Relaxed structures from a DFT study of interstitial Hf in HfSi2 (Cmcm)

They can include metastable forms and reference structures, such as a clean host or a free molecule. Learned potentials proposed many of the starting structures, and made any amorphous part.

A periodic cell (36 Hf and 72 Si atoms), relaxed in r2SCAN:
108
Lattice="10.9682 0 0 -5.4841 7.2948 10.9243 5.4841 -7.2948 10.9243" pbc="T T T"
Si 1.828 -0.775 2.731
Si 5.484 -0.775 2.731
Si 9.14 -0.775 2.731
Hf 0 1.544 2.731
Hf 3.656 1.544 2.731
Hf 7.312 1.544 2.731
Hf 3.656 -1.544 4.552
Hf 7.312 -1.544 4.552
Hf 10.968 -1.544 4.552
Si 1.828 0.775 4.552
Si 5.484 0.775 4.552
Si 9.14 0.775 4.552
Si 3.656 -3.652 6.373
Si 7.312 -3.652 6.373
Si 10.968 -3.652 6.373
Si 1.828 -0.775 6.373
Si 5.484 -0.775 6.373
Si 9.14 -0.775 6.373
Hf 0 1.544 6.372
Hf 3.656 1.544 6.372
Hf 7.312 1.544 6.372
Si -1.828 3.643 6.372
Si 1.828 3.643 6.372
Si 5.484 3.643 6.372
Si 5.484 -3.643 8.193
Si 9.14 -3.643 8.193
Si 12.796 -3.643 8.193
Hf 3.656 -1.544 8.193
Hf 7.312 -1.544 8.193
Hf 10.968 -1.544 8.193
Si 1.828 0.775 8.193
Si 5.484 0.775 8.193
Si 9.14 0.775 8.193
Si 0 3.652 8.193
Si 3.656 3.652 8.193
Si 7.312 3.652 8.193
Hf 5.484 -5.75 10.014
Hf 9.14 -5.75 10.014
Hf 12.796 -5.75 10.014
Si 3.656 -3.652 10.014
Si 7.312 -3.652 10.014
Si 10.968 -3.652 10.014
Si 1.828 -0.775 10.014
Si 5.484 -0.775 10.014
Si 9.14 -0.775 10.014
Hf 0 1.544 10.014
Hf 3.656 1.544 10.014
Hf 7.312 1.544 10.014
Si -1.828 3.643 10.014
Si 1.828 3.643 10.014
Si 5.484 3.643 10.014
Si -3.656 6.52 10.014
Si 0 6.52 10.014
Si 3.656 6.52 10.014
Si 7.312 -6.52 11.835
Si 10.968 -6.52 11.835
Si 14.624 -6.52 11.835
Si 5.484 -3.643 11.835
Si 9.14 -3.643 11.835
Si 12.796 -3.643 11.835
Hf 3.656 -1.544 11.835
Hf 7.312 -1.544 11.835
Hf 10.968 -1.544 11.835
Si 1.828 0.775 11.835
Si 5.484 0.775 11.835
Si 9.14 0.775 11.835
Si 0 3.652 11.835
Si 3.656 3.652 11.835
Si 7.312 3.652 11.835
Hf -1.828 5.75 11.835
Hf 1.828 5.75 11.835
Hf 5.484 5.75 11.835
Si 3.656 -3.652 13.655
Si 7.312 -3.652 13.655
Si 10.968 -3.652 13.655
Si 1.828 -0.775 13.655
Si 5.484 -0.775 13.655
Si 9.14 -0.775 13.655
Hf 0 1.544 13.655
Hf 3.656 1.544 13.655
Hf 7.312 1.544 13.655
Si -1.828 3.643 13.655
Si 1.828 3.643 13.655
Si 5.484 3.643 13.655
Si 5.484 -3.643 15.476
Si 9.14 -3.643 15.476
Si 12.796 -3.643 15.476
Hf 3.656 -1.544 15.476
Hf 7.312 -1.544 15.476
Hf 10.968 -1.544 15.476
Si 1.828 0.775 15.476
Si 5.484 0.775 15.476
Si 9.14 0.775 15.476
Si 0 3.652 15.476
Si 3.656 3.652 15.476
Si 7.312 3.652 15.476
Si 1.828 -0.775 17.297
Si 5.484 -0.775 17.297
Si 9.14 -0.775 17.297
Hf 0 1.544 17.297
Hf 3.656 1.544 17.297
Hf 7.312 1.544 17.297
Hf 3.656 -1.544 19.118
Hf 7.312 -1.544 19.118
Hf 10.968 -1.544 19.118
Si 1.828 0.775 19.117
Si 5.484 0.775 19.117
Si 9.14 0.775 19.117

A periodic cell (37 Hf and 72 Si atoms), relaxed in r2SCAN:
109
Lattice="10.9682 0 0 -5.4841 7.2948 10.9243 5.4841 -7.2948 10.9243" pbc="T T T"
Si 1.829 -0.476 2.616
Si 5.49 -0.78 2.746
Si 9.136 -0.78 2.746
Hf 7.313 1.538 2.728
Hf -0.143 1.532 2.911
Hf 3.8 1.531 2.91
Hf 3.646 -1.506 4.546
Hf 10.979 -1.507 4.545
Hf 7.313 -1.548 4.566
Si 5.539 0.748 4.609
Si 9.086 0.748 4.61
Si 1.829 0.778 4.606
Si 3.642 -3.626 6.347
Si 10.984 -3.626 6.347
Si 7.313 -3.658 6.363
Si 1.829 -0.784 6.384
Si 5.487 -0.804 6.392
Si 9.139 -0.804 6.392
Hf -0.013 1.547 6.401
Hf 3.67 1.547 6.401
Hf 7.313 1.531 6.401
Si 1.829 3.637 6.359
Si -1.802 3.664 6.364
Si 5.459 3.664 6.364
Si 7.312 3.63 7.967
Si 5.459 -3.615 8.155
Si 9.167 -3.616 8.155
Si 12.797 -3.63 8.164
Hf 3.651 -1.523 8.192
Hf 7.313 -1.55 8.199
Hf 10.975 -1.523 8.193
Si 1.829 0.775 8.197
Si 5.496 0.767 8.219
Si 9.129 0.767 8.219
Si 0.029 3.66 8.165
Si 3.628 3.66 8.164
Hf 5.335 -5.746 9.83
Hf 9.291 -5.746 9.83
Si 7.313 -3.686 9.899
Hf 12.797 -5.746 10.012
Si 3.629 -3.632 9.991
Si 10.996 -3.632 9.991
Si 1.829 -0.765 10.024
Si 5.498 -0.78 10.025
Si 9.127 -0.78 10.025
Hf 0.02 1.521 10.023
Hf 3.637 1.521 10.023
Hf 7.313 1.676 10.026
Si -1.567 3.621 10.022
Si 1.829 3.65 10.02
Si 5.224 3.621 10.022
Si 7.313 4.666 10.034
Si 0.02 6.533 9.993
Si 3.638 6.533 9.992
Si 10.952 -6.539 11.838
Si 14.642 -6.538 11.838
Si 5.378 -3.681 11.829
Si 9.248 -3.681 11.829
Si 12.797 -3.635 11.834
Hf 7.313 -1.636 11.835
Hf 3.661 -1.547 11.835
Hf 10.965 -1.547 11.835
Si 1.829 0.779 11.847
Si 5.502 0.767 11.83
Si 9.124 0.767 11.83
Hf -1.834 5.791 11.821
Hf 1.829 5.764 11.842
Hf 5.491 5.791 11.821
Hf 7.312 -5.608 11.851
Si 0.026 3.676 11.876
Si 3.632 3.676 11.875
Si 7.313 3.631 12.101
Si 5.488 -0.792 13.642
Si 9.138 -0.792 13.642
Si 3.632 -3.64 13.668
Si 10.994 -3.64 13.668
Si 1.829 -0.773 13.65
Hf 7.313 1.523 13.673
Hf -0.008 1.557 13.651
Hf 3.666 1.557 13.651
Si -1.795 3.674 13.685
Si 1.829 3.65 13.684
Si 5.453 3.674 13.684
Si 7.313 -3.684 13.767
Si 5.471 -3.621 15.49
Si 9.155 -3.622 15.49
Si 12.797 -3.634 15.483
Hf 3.649 -1.527 15.472
Hf 7.313 -1.546 15.463
Hf 10.976 -1.527 15.472
Si 1.829 0.795 15.457
Si 5.484 0.757 15.456
Si 9.142 0.757 15.456
Si 0.003 3.673 15.487
Si 3.655 3.673 15.487
Si 7.313 3.686 15.472
Hf 7.313 1.557 17.241
Si 1.829 -0.77 17.276
Si 5.488 -0.81 17.277
Si 9.138 -0.81 17.277
Hf -0.022 1.553 17.256
Hf 3.679 1.553 17.256
Si 1.829 0.824 19.024
Si 5.547 0.754 19.047
Si 9.079 0.754 19.046
Hf 7.313 -1.559 19.101
Hf 3.644 -1.521 19.131
Hf 10.982 -1.521 19.131
Si 1.829 -0.299 21.074

A periodic cell (37 Hf and 72 Si atoms), relaxed in r2SCAN:
109
Lattice="10.9682 0 0 -5.4841 7.2948 10.9243 5.4841 -7.2948 10.9243" pbc="T T T"
Si 1.824 -0.756 2.731
Si 5.485 -0.807 2.731
Si 9.146 -0.756 2.731
Hf 3.724 1.468 2.731
Hf 7.245 1.468 2.731
Hf 0.001 1.589 2.73
Hf 3.653 -1.536 4.551
Hf 7.317 -1.536 4.551
Hf 10.969 -1.527 4.55
Si 5.485 0.737 4.577
Si 1.826 0.793 4.559
Si 9.143 0.792 4.56
Si 3.666 -3.648 6.352
Si 7.304 -3.648 6.352
Si 10.969 -3.632 6.356
Si 1.837 -0.781 6.371
Si 5.485 -0.802 6.385
Si 9.133 -0.781 6.371
Hf 3.673 1.521 6.403
Hf 7.296 1.521 6.403
Si -1.876 3.624 6.446
Si 1.878 3.624 6.445
Si 5.485 3.636 6.423
Hf 0.001 1.47 6.461
Si 5.485 -3.653 8.141
Si 9.154 -3.638 8.156
Si 12.784 -3.638 8.156
Hf 3.654 -1.542 8.182
Hf 7.316 -1.542 8.182
Hf 10.969 -1.537 8.183
Si 1.84 0.754 8.212
Si 5.485 0.776 8.203
Si 9.129 0.753 8.212
Si 0.001 3.642 8.244
Si 3.67 3.657 8.23
Si 7.299 3.657 8.23
Hf 5.485 -5.824 9.924
Si 3.608 -3.671 9.94
Si 7.362 -3.671 9.94
Hf 9.157 -5.774 9.982
Hf 12.78 -5.774 9.982
Si 10.969 -3.659 9.963
Si 1.829 -0.785 10.018
Si 9.141 -0.785 10.018
Si 5.485 -0.747 10.027
Hf 0.001 1.538 10.032
Hf 3.642 1.565 10.011
Hf 7.328 1.565 10.011
Si -1.818 3.647 10.033
Si 1.82 3.647 10.033
Si 5.485 3.663 10.03
Si -3.648 6.514 10.014
Si 0.001 6.492 10.001
Si 3.649 6.514 10.014
Si 5.485 -3.753 11.445
Si 10.969 -6.558 11.809
Si 7.311 -6.502 11.826
Si 14.627 -6.502 11.826
Si 9.199 -3.669 11.773
Si 12.739 -3.669 11.774
Hf 3.615 -1.543 11.784
Hf 7.354 -1.543 11.784
Hf 10.969 -1.546 11.821
Si 1.821 0.772 11.836
Si 9.148 0.772 11.836
Si 5.485 0.933 11.78
Si 0.001 3.665 11.841
Si 3.652 3.68 11.836
Si 7.318 3.68 11.836
Hf -1.831 5.759 11.835
Hf 1.833 5.759 11.835
Hf 5.485 5.768 11.836
Si 3.27 -3.744 13.655
Si 7.7 -3.744 13.655
Si 10.969 -3.672 13.655
Hf 5.485 -2.827 13.655
Si 1.829 -0.762 13.655
Si 9.141 -0.763 13.655
Si 5.485 -0.415 13.655
Hf 0.001 1.561 13.655
Hf 3.625 1.597 13.655
Hf 7.345 1.598 13.655
Si -1.817 3.665 13.655
Si 1.818 3.665 13.655
Si 5.485 3.67 13.655
Si 9.199 -3.669 15.536
Si 12.739 -3.669 15.536
Hf 3.615 -1.543 15.526
Hf 7.354 -1.543 15.526
Hf 10.969 -1.546 15.488
Si 1.821 0.772 15.474
Si 9.148 0.772 15.474
Si 5.485 0.934 15.529
Si 0.001 3.665 15.469
Si 3.652 3.68 15.474
Si 7.318 3.68 15.474
Si 5.485 -3.752 15.864
Si 1.829 -0.785 17.291
Si 9.141 -0.786 17.291
Si 5.485 -0.747 17.282
Hf 0.001 1.538 17.278
Hf 3.642 1.565 17.299
Hf 7.328 1.565 17.299
Hf 3.654 -1.542 19.128
Hf 7.316 -1.542 19.128
Hf 10.969 -1.537 19.127
Si 1.84 0.753 19.098
Si 5.485 0.776 19.106
Si 9.129 0.753 19.098

A periodic cell (37 Hf and 72 Si atoms), relaxed in r2SCAN:
109
Lattice="10.9682 0 0 -5.4841 7.2948 10.9243 5.4841 -7.2948 10.9243" pbc="T T T"
Si 5.485 -0.773 2.729
Si 1.83 -0.737 2.729
Si 9.167 -0.749 2.729
Hf 3.746 1.396 2.729
Hf 7.312 1.499 2.729
Hf 0.019 1.638 2.729
Hf 7.323 -1.535 4.542
Hf 10.977 -1.537 4.543
Si 9.17 0.788 4.549
Si 1.858 0.851 4.546
Hf 3.661 -1.545 4.553
Si 5.504 0.765 4.586
Si 7.31 -3.651 6.339
Si 3.665 -3.647 6.344
Si 10.969 -3.649 6.344
Si 1.83 -0.776 6.351
Si 5.498 -0.797 6.376
Si 9.148 -0.777 6.363
Hf 0.012 1.501 6.42
Hf 7.337 1.537 6.391
Si -1.844 3.638 6.412
Hf 3.668 1.474 6.472
Si 1.842 3.624 6.481
Si 5.534 3.621 6.457
Si 5.479 -3.646 8.142
Si 9.16 -3.642 8.117
Si 12.817 -3.643 8.138
Hf 3.649 -1.545 8.176
Hf 7.316 -1.543 8.166
Hf 10.978 -1.544 8.167
Si 1.817 0.717 8.223
Si 5.501 0.785 8.197
Si 9.15 0.778 8.195
Si -0.005 3.649 8.24
Si 7.333 3.652 8.244
Si 3.676 3.653 8.265
Hf 9.152 -5.821 9.91
Si 7.326 -3.671 9.901
Si 11.018 -3.674 9.925
Hf 5.496 -5.794 9.962
Hf 12.821 -5.758 9.991
Si 3.641 -3.657 9.97
Si 1.82 -0.838 10.032
Si 9.151 -0.78 9.989
Si 5.443 -0.727 9.983
Hf 0.008 1.538 10.025
Hf 3.634 1.542 10.019
Hf 7.319 1.554 10.004
Si -1.819 3.648 10.038
Si 1.825 3.643 10.043
Si 5.485 3.645 10.038
Si -3.654 6.519 10.031
Si 0.014 6.497 10.006
Si 3.664 6.518 10.019
Si 9.238 -3.784 11.488
Si 5.532 -3.703 11.556
Hf 7.232 -1.444 11.688
Si 10.988 -6.53 11.796
Si 14.654 -6.507 11.833
Si 7.342 -6.444 11.835
Si 12.765 -3.665 11.812
Hf 10.926 -1.585 11.831
Si 1.816 0.725 11.835
Si 9.133 0.8 11.807
Si 5.462 0.895 11.787
Si 0.005 3.657 11.844
Si 3.65 3.669 11.842
Si 7.317 3.669 11.84
Hf -1.823 5.75 11.829
Hf 1.839 5.76 11.84
Hf 5.493 5.758 11.839
Hf 3.691 -1.574 11.855
Si 3.477 -3.7 13.653
Si 10.999 -3.717 13.653
Hf 8.335 -3.164 13.653
Si 5.764 -2.807 13.653
Si 1.8 -0.824 13.653
Si 9.06 -0.678 13.653
Si 5.471 -0.483 13.653
Hf -0.007 1.537 13.653
Hf 3.629 1.559 13.653
Hf 7.309 1.58 13.653
Si -1.823 3.651 13.653
Si 1.819 3.651 13.653
Si 5.472 3.662 13.653
Si 12.765 -3.664 15.495
Hf 3.691 -1.574 15.451
Hf 10.926 -1.585 15.475
Si 1.816 0.725 15.47
Si 9.133 0.8 15.498
Si 5.462 0.895 15.52
Si 0.005 3.657 15.463
Si 3.65 3.669 15.464
Si 7.317 3.669 15.466
Hf 7.232 -1.444 15.618
Si 5.532 -3.702 15.75
Si 9.237 -3.784 15.819
Si 1.82 -0.838 17.274
Si 9.151 -0.78 17.318
Si 5.443 -0.728 17.323
Hf 0.008 1.538 17.281
Hf 3.634 1.542 17.287
Hf 7.319 1.554 17.302
Hf 3.649 -1.545 19.13
Hf 7.316 -1.543 19.14
Hf 10.978 -1.544 19.14
Si 1.818 0.717 19.083
Si 5.501 0.785 19.11
Si 9.15 0.778 19.111

A periodic cell (37 Hf and 72 Si atoms), relaxed in r2SCAN:
109
Lattice="10.9682 0 0 -5.4841 7.2948 10.9243 5.4841 -7.2948 10.9243" pbc="T T T"
Si 1.84 -0.788 2.728
Si 5.511 -0.81 2.729
Si 9.121 -0.78 2.73
Hf 3.874 1.344 2.727
Hf -0.189 1.484 2.729
Hf 7.272 1.505 2.73
Si 1.829 0.876 4.477
Hf 7.314 -1.557 4.564
Hf 3.662 -1.536 4.563
Hf 10.973 -1.52 4.552
Si 5.541 0.718 4.608
Si 9.088 0.733 4.595
Si 7.301 -3.656 6.365
Si 3.663 -3.646 6.361
Si 10.976 -3.638 6.362
Si 5.494 -0.809 6.401
Si 9.134 -0.809 6.393
Si 1.836 -0.733 6.351
Hf -0.023 1.5 6.413
Hf 3.673 1.539 6.383
Hf 7.318 1.542 6.414
Si -1.855 3.643 6.404
Si 1.838 3.629 6.412
Si 5.496 3.644 6.414
Si 5.481 -3.65 8.176
Si 9.159 -3.636 8.17
Si 12.802 -3.634 8.163
Hf 7.307 -1.554 8.203
Hf 3.65 -1.538 8.193
Hf 10.984 -1.536 8.19
Si 1.829 0.773 8.195
Si 5.481 0.786 8.199
Si 9.142 0.752 8.213
Si -0.004 3.645 8.209
Si 3.675 3.659 8.214
Si 7.318 3.66 8.223
Hf 5.461 -5.795 9.971
Hf 9.158 -5.758 9.998
Hf 12.803 -5.753 9.969
Si 3.632 -3.653 9.983
Si 7.325 -3.667 9.969
Si 10.977 -3.651 9.972
Si 1.838 -0.777 10.015
Si 9.146 -0.805 10.024
Si 5.469 -0.734 10.02
Hf -0.004 1.535 10.02
Hf 7.332 1.545 10.018
Hf 3.642 1.562 9.999
Si -1.821 3.648 10.023
Si 1.817 3.638 10.018
Si 5.491 3.657 10.022
Si 0.011 6.485 9.982
Si 3.649 6.486 9.99
Si -3.648 6.562 10.033
Si 5.509 -3.748 11.646
Si 9.231 -3.61 11.738
Si 11.027 -6.577 11.774
Si 14.572 -6.563 11.789
Si 12.776 -3.645 11.786
Hf 3.67 -1.547 11.845
Hf 7.257 -1.518 11.81
Hf 10.999 -1.532 11.825
Si 9.147 0.74 11.849
Si 1.833 0.787 11.826
Si 5.475 0.944 11.774
Si 0.001 3.65 11.83
Si 3.655 3.675 11.827
Si 7.322 3.67 11.833
Hf 1.83 5.737 11.819
Hf -1.821 5.758 11.82
Hf 5.488 5.774 11.831
Si 7.313 -6.413 11.905
Hf 7.492 -3.992 13.67
Si 3.391 -3.709 13.653
Si 10.932 -3.653 13.653
Si 5.468 -2.611 13.654
Si 9.116 -0.87 13.655
Si 1.835 -0.753 13.653
Si 5.465 -0.387 13.654
Hf 0.007 1.547 13.654
Hf 3.635 1.598 13.654
Hf 7.332 1.581 13.654
Si -1.815 3.654 13.654
Si 1.813 3.651 13.654
Si 5.49 3.677 13.654
Si 12.776 -3.645 15.522
Hf 3.669 -1.546 15.463
Hf 7.256 -1.51 15.5
Hf 11.002 -1.529 15.484
Si 9.148 0.742 15.459
Si 1.833 0.788 15.481
Si 5.474 0.945 15.534
Si 0.001 3.651 15.478
Si 3.655 3.675 15.481
Si 7.322 3.67 15.475
Si 9.241 -3.6 15.579
Si 5.499 -3.744 15.666
Si 1.838 -0.775 17.294
Si 9.147 -0.804 17.284
Si 5.467 -0.733 17.289
Hf -0.005 1.536 17.288
Hf 7.332 1.545 17.29
Hf 3.642 1.563 17.309
Hf 7.307 -1.554 19.104
Hf 3.649 -1.538 19.116
Hf 10.984 -1.536 19.119
Si 1.829 0.773 19.113
Si 5.481 0.787 19.109
Si 9.142 0.753 19.095

A periodic cell (37 Hf and 72 Si atoms), relaxed in r2SCAN:
109
Lattice="10.9682 0 0 -5.4841 7.2948 10.9243 5.4841 -7.2948 10.9243" pbc="T T T"
Si 5.524 0.532 0.907
Si 1.823 -0.767 2.729
Si 9.16 -0.744 2.733
Hf 7.287 1.535 2.716
Hf -0.015 1.631 2.726
Si 5.52 -0.898 2.779
Hf 3.803 1.289 2.834
Hf 10.968 -1.54 4.54
Si 1.821 0.819 4.542
Hf 3.659 -1.561 4.56
Hf 7.339 -1.567 4.567
Si 5.566 0.716 4.611
Si 9.145 0.796 4.553
Si 3.683 -3.667 6.336
Si 10.972 -3.654 6.334
Si 1.829 -0.763 6.346
Si 7.298 -3.666 6.357
Si 5.497 -0.818 6.389
Si 9.137 -0.765 6.365
Hf -0.003 1.507 6.416
Hf 3.665 1.522 6.383
Hf 7.335 1.545 6.407
Si -1.855 3.649 6.445
Si 1.847 3.626 6.414
Si 5.467 3.641 6.386
Si 12.826 -3.654 8.116
Si 9.124 -3.63 8.148
Hf 10.973 -1.512 8.146
Si 5.503 -3.646 8.175
Hf 3.636 -1.55 8.155
Hf 7.305 -1.527 8.178
Si 1.833 0.76 8.196
Si 5.473 0.814 8.173
Si 9.142 0.758 8.216
Si -0.001 3.65 8.227
Si 3.672 3.661 8.204
Si 7.288 3.662 8.226
Si 11.005 -3.596 9.737
Si 3.627 -3.653 9.925
Hf 5.49 -5.757 9.984
Hf 9.17 -5.754 10.006
Hf 12.795 -5.745 10.014
Si 7.417 -3.584 10.017
Si 1.826 -0.802 10.008
Si 9.149 -0.824 10.019
Si 5.405 -0.721 9.95
Hf 0.002 1.535 10.021
Hf 3.631 1.562 9.994
Hf 7.311 1.556 10.001
Si -1.832 3.643 10.026
Si 1.825 3.638 10.021
Si 5.483 3.654 10.02
Si 0.009 6.426 9.97
Si 3.662 6.521 10.008
Si -3.651 6.573 10.045
Si 5.496 -3.641 11.545
Hf 7.167 -1.293 11.727
Si 14.65 -6.51 11.828
Si 10.552 -4.396 11.82
Si 12.937 -3.628 11.799
Hf 10.985 -1.636 11.835
Hf 3.684 -1.541 11.845
Si 1.811 0.739 11.828
Si 9.148 0.762 11.832
Si 5.45 0.894 11.782
Si 0.003 3.645 11.832
Si 3.661 3.659 11.833
Si 7.31 3.654 11.832
Hf -1.829 5.743 11.835
Hf 1.855 5.736 11.831
Hf 5.488 5.754 11.835
Si 7.363 -6.402 11.903
Hf 8.226 -3.649 12.745
Si 9.091 -0.897 13.582
Si 3.516 -3.672 13.687
Si 5.897 -2.901 13.666
Si 1.804 -0.79 13.657
Si 5.446 -0.535 13.654
Hf -0.002 1.536 13.651
Hf 7.315 1.548 13.65
Hf 3.631 1.554 13.655
Si -1.824 3.636 13.654
Si 1.825 3.631 13.653
Si 5.483 3.645 13.653
Si 10.96 -3.659 13.941
Si 9.137 0.717 15.441
Si 9.038 -3.715 15.47
Hf 3.66 -1.555 15.471
Hf 7.284 -1.546 15.48
Hf 10.965 -1.542 15.501
Si 1.824 0.769 15.477
Si 5.477 0.865 15.516
Si 0.004 3.636 15.466
Si 7.318 3.647 15.46
Si 3.661 3.652 15.465
Si 12.828 -3.647 15.561
Si 5.45 -3.704 15.748
Si 1.832 -0.782 17.292
Si 5.479 -0.773 17.293
Si 9.136 -0.789 17.296
Hf -0.004 1.525 17.287
Hf 3.651 1.549 17.306
Hf 7.33 1.53 17.28
Hf 7.32 -1.554 19.104
Hf 3.641 -1.535 19.13
Hf 10.975 -1.53 19.123
Si 1.834 0.784 19.114
Si 5.491 0.769 19.117
Si 9.138 0.777 19.118

A periodic cell (37 Hf and 72 Si atoms), relaxed in r2SCAN:
109
Lattice="10.9682 0 0 -5.4841 7.2948 10.9243 5.4841 -7.2948 10.9243" pbc="T T T"
Si 1.814 -0.777 2.75
Si 5.464 -0.778 2.75
Si 9.123 -0.758 2.759
Hf 3.639 1.538 2.781
Hf -0.008 1.572 2.759
Hf 7.286 1.572 2.759
Hf 3.639 -1.531 4.572
Hf 7.302 -1.512 4.58
Hf 10.944 -1.512 4.58
Si 1.81 0.772 4.565
Si 5.468 0.772 4.565
Si 9.123 0.81 4.566
Hf 3.639 1.572 6.349
Si 3.639 -3.643 6.392
Si 7.27 -3.615 6.397
Si 10.976 -3.615 6.397
Si 1.814 -0.795 6.386
Si 5.464 -0.795 6.386
Si 9.123 -0.756 6.385
Hf 0.005 1.568 6.365
Hf 7.272 1.568 6.365
Si -1.845 3.652 6.396
Si 1.826 3.684 6.38
Si 5.452 3.684 6.38
Si 9.123 -3.65 8
Si 9.123 0.839 8.133
Si 5.438 -3.62 8.197
Si 12.808 -3.62 8.197
Hf 3.639 -1.544 8.21
Hf 7.308 -1.506 8.24
Hf 10.938 -1.506 8.24
Si 1.873 0.769 8.155
Si 5.404 0.769 8.155
Si 0.009 3.694 8.188
Si 3.639 3.68 8.197
Si 7.269 3.694 8.188
Hf 0.133 1.564 9.863
Hf 7.145 1.564 9.863
Si -1.845 3.624 9.932
Si 1.83 -0.746 10.026
Si 5.448 -0.746 10.026
Hf 3.639 1.564 10.045
Si 1.838 3.678 10.024
Si 5.439 3.678 10.024
Hf 5.447 -5.759 10.056
Hf 12.799 -5.759 10.056
Hf 9.123 -5.604 10.059
Si 7.034 -3.659 10.055
Si 11.212 -3.659 10.055
Si 3.639 -3.63 10.053
Si 9.123 -2.615 10.067
Si -3.66 6.53 10.058
Si -0.031 6.53 10.058
Si 3.639 6.544 10.057
Si 9.123 -0.284 10.182
Si 7.312 -6.513 11.863
Si 10.934 -6.513 11.863
Si 14.607 -6.501 11.88
Si 5.442 -3.604 11.909
Si 12.804 -3.604 11.908
Hf 3.639 -1.516 11.875
Hf 7.302 -1.489 11.854
Hf 10.944 -1.489 11.854
Si 1.794 0.772 11.871
Si 5.484 0.771 11.871
Hf 9.123 1.701 11.884
Si 0.089 3.628 11.862
Si 7.189 3.629 11.862
Si 3.639 3.675 11.867
Hf -1.845 5.674 11.868
Hf 1.807 5.763 11.867
Hf 5.471 5.763 11.867
Si 9.123 -3.649 12.134
Si 9.123 -0.462 13.573
Si 3.639 -3.63 13.717
Si 7.263 -3.606 13.717
Si 10.983 -3.606 13.717
Si 1.816 -0.765 13.703
Si 5.462 -0.765 13.703
Hf 3.639 1.553 13.685
Si 1.836 3.67 13.701
Si 5.442 3.67 13.701
Si -1.845 3.625 13.799
Hf 0.126 1.546 13.868
Hf 7.152 1.546 13.868
Si 5.465 -3.607 15.52
Si 9.123 -3.594 15.505
Si 12.781 -3.607 15.52
Hf 3.639 -1.533 15.523
Hf 7.305 -1.492 15.503
Hf 10.941 -1.492 15.503
Si -0.003 3.689 15.523
Si 3.639 3.675 15.516
Si 7.281 3.688 15.523
Si 1.866 0.763 15.567
Si 5.412 0.763 15.567
Si 9.123 0.793 15.563
Si 1.813 -0.788 17.349
Si 5.465 -0.789 17.349
Si 9.123 -0.769 17.341
Hf 3.639 1.546 17.358
Hf -0.004 1.562 17.358
Hf 7.282 1.562 17.358
Hf 7.301 -1.508 19.15
Hf 10.945 -1.508 19.15
Hf 3.639 -1.535 19.156
Si 1.823 0.782 19.176
Si 5.455 0.782 19.176
Si 9.123 0.789 19.154

A periodic cell (37 Hf and 72 Si atoms), relaxed in r2SCAN:
109
Lattice="10.9682 0 0 -5.4841 7.2948 10.9243 5.4841 -7.2948 10.9243" pbc="T T T"
Si 1.823 0.397 0.905
Si 5.486 -0.789 2.724
Si 9.127 -0.789 2.724
Hf 7.307 1.528 2.738
Si 1.823 -0.951 2.78
Hf -0.047 1.525 2.776
Hf 3.692 1.525 2.776
Hf 3.665 -1.582 4.549
Hf 7.307 -1.555 4.528
Hf 10.948 -1.582 4.549
Si 1.823 0.729 4.532
Si 5.479 0.768 4.542
Si 9.135 0.768 4.542
Si 3.637 -3.674 6.33
Si 7.307 -3.659 6.316
Si 10.976 -3.674 6.33
Si 5.467 -0.771 6.348
Si 9.146 -0.771 6.348
Si 1.823 -0.793 6.356
Hf -0.008 1.525 6.378
Hf 3.654 1.525 6.378
Hf 7.307 1.52 6.377
Si -1.847 3.621 6.404
Si 1.823 3.635 6.419
Si 5.492 3.621 6.404
Si 12.791 -3.653 8.137
Si 5.43 -3.641 8.114
Si 9.184 -3.641 8.114
Hf 7.307 -1.488 8.099
Hf 3.634 -1.539 8.156
Hf 10.979 -1.539 8.156
Si 1.823 0.785 8.175
Si 5.471 0.764 8.188
Si 9.143 0.764 8.188
Si 0.004 3.631 8.207
Si 3.642 3.631 8.207
Si 7.307 3.615 8.204
Si 7.307 -3.56 9.62
Si 3.592 -3.643 9.948
Si 11.021 -3.643 9.948
Hf 5.437 -5.77 9.958
Hf 9.176 -5.77 9.958
Hf 12.791 -5.767 9.996
Si 1.823 -0.754 9.983
Si 5.481 -0.81 10
Si 9.132 -0.81 10
Hf -0.009 1.518 10.009
Hf 3.654 1.518 10.009
Hf 7.307 1.509 10.01
Si -1.829 3.598 10.01
Si 1.823 3.612 10.015
Si 5.474 3.598 10.01
Si -3.662 6.344 9.955
Si 0.002 6.505 10.01
Si 3.643 6.505 10.01
Si 10.963 -6.55 11.829
Si 14.619 -6.55 11.829
Hf 7.306 -4.485 11.83
Si 5.092 -3.568 11.829
Si 9.521 -3.568 11.829
Si 12.791 -3.64 11.829
Hf 7.307 -1.607 11.829
Hf 3.583 -1.486 11.829
Hf 11.03 -1.486 11.829
Si 5.484 0.739 11.829
Si 9.13 0.739 11.829
Si 1.823 0.789 11.829
Si 0.005 3.613 11.829
Si 3.64 3.613 11.829
Si 7.307 3.607 11.829
Hf -1.802 5.68 11.829
Hf 1.823 5.717 11.829
Hf 5.447 5.68 11.829
Hf -0.009 1.518 13.649
Hf 3.655 1.518 13.649
Hf 7.307 1.509 13.649
Si -1.829 3.597 13.648
Si 1.823 3.612 13.643
Si 5.474 3.598 13.648
Si 3.592 -3.643 13.711
Si 11.021 -3.643 13.711
Si 1.823 -0.754 13.675
Si 5.481 -0.81 13.658
Si 9.133 -0.81 13.658
Si 7.307 -3.56 14.039
Si 12.791 -3.653 15.521
Si 5.43 -3.641 15.544
Si 9.184 -3.641 15.544
Hf 3.634 -1.538 15.502
Hf 10.979 -1.538 15.502
Si 1.823 0.785 15.483
Si 5.471 0.764 15.47
Si 9.143 0.764 15.47
Si 0.004 3.631 15.451
Si 3.642 3.631 15.451
Si 7.307 3.615 15.454
Hf 7.307 -1.488 15.559
Si 1.823 -0.793 17.302
Si 5.467 -0.771 17.311
Si 9.146 -0.771 17.311
Hf -0.008 1.525 17.281
Hf 3.654 1.525 17.281
Hf 7.307 1.52 17.282
Hf 3.665 -1.582 19.109
Hf 7.307 -1.555 19.131
Hf 10.948 -1.582 19.11
Si 1.823 0.729 19.126
Si 5.479 0.768 19.117
Si 9.135 0.768 19.117
